Relaxed structures: Hf2CSe

One point defect at a time was put into Hf2CSe: Se-on-C antisite; Hf vacancy. The perfect cell has 32 atoms. Its lattice was held, and the atoms relaxed.

A neutral Se-on-C antisite in Hf2CSe (P63/mmc), 32-atom cell, relaxed in r2SCAN:
{"group": "P-3m1", "cell": {"a": 6.87, "c": 12.412}, "sites": [["C", "1b", 0, 0, 0.5], ["C", "3e", 0, 0.5, 0], ["C", "3f", 0, 0.5, 0.5], ["Hf", "2d", "1/3", "2/3", 0.0979], ["Hf", "2d", "1/3", "2/3", 0.4063], ["Hf", "6i", 0.1651, 0.3301, 0.5936], ["Hf", "6i", 0.1846, 0.3692, 0.8979], ["Se", "1a", 0, 0, 0], ["Se", "2d", "1/3", "2/3", 0.7404], ["Se", "6i", 0.1669, 0.3338, 0.2506]]}

A neutral Se-on-C antisite in Hf2CSe (P63/mmc), 32-atom cell, relaxed in PBEsol:
{"group": "P-3m1", "cell": {"a": 6.795, "c": 12.359}, "sites": [["C", "1b", 0, 0, 0.5], ["C", "3e", 0, 0.5, 0], ["C", "3f", 0, 0.5, 0.5], ["Hf", "2d", "1/3", "2/3", 0.0984], ["Hf", "2d", "1/3", "2/3", 0.4057], ["Hf", "6i", 0.1651, 0.3303, 0.5943], ["Hf", "6i", 0.1833, 0.3667, 0.8973], ["Se", "1a", 0, 0, 0], ["Se", "2d", "1/3", "2/3", 0.7407], ["Se", "6i", 0.1669, 0.3338, 0.2508]]}

A neutral Hf vacancy in Hf2CSe (P63/mmc), 32-atom cell, relaxed in r2SCAN:
{"group": "P3m1", "cell": {"a": 6.87, "c": 12.412}, "sites": [["C", "1b", "1/3", "2/3", 0.001], ["C", "1b", "1/3", "2/3", 0.5043], ["C", "3d", 0.3335, 0.1668, 0.9986], ["C", "3d", 0.3504, 0.1752, 0.4956], ["Hf", "1a", 0, 0, 0.9017], ["Hf", "1c", "2/3", "1/3", 0.094], ["Hf", "1c", "2/3", "1/3", 0.3997], ["Hf", "3d", 0.0051, 0.5025, 0.9031], ["Hf", "3d", 0.1606, 0.3212, 0.4116], ["Hf", "3d", 0.1657, 0.3314, 0.0947], ["Hf", "3d", 0.5022, 0.0043, 0.5963], ["Se", "1a", 0, 0, 0.2508], ["Se", "1c", "2/3", "1/3", 0.7496], ["Se", "3d", 0.0035, 0.5018, 0.2496], ["Se", "3d", 0.1644, 0.3287, 0.7516]]}

A neutral Hf vacancy in Hf2CSe (P63/mmc), 32-atom cell, relaxed in PBEsol:
{"group": "P3m1", "cell": {"a": 6.795, "c": 12.359}, "sites": [["C", "1b", "1/3", "2/3", 0.0007], ["C", "1b", "1/3", "2/3", 0.5043], ["C", "3d", 0.3335, 0.1668, 0.9985], ["C", "3d", 0.3483, 0.1742, 0.4965], ["Hf", "1a", 0, 0, 0.9017], ["Hf", "1c", "2/3", "1/3", 0.0947], ["Hf", "1c", "2/3", "1/3", 0.3999], ["Hf", "3d", 0.0047, 0.5023, 0.9024], ["Hf", "3d", 0.1613, 0.3226, 0.4105], ["Hf", "3d", 0.1659, 0.3317, 0.0954], ["Hf", "3d", 0.5019, 0.0038, 0.5968], ["Se", "1a", 0, 0, 0.2508], ["Se", "1c", "2/3", "1/3", 0.7497], ["Se", "3d", 0.0034, 0.5017, 0.25], ["Se", "3d", 0.1635, 0.327, 0.7508]]}
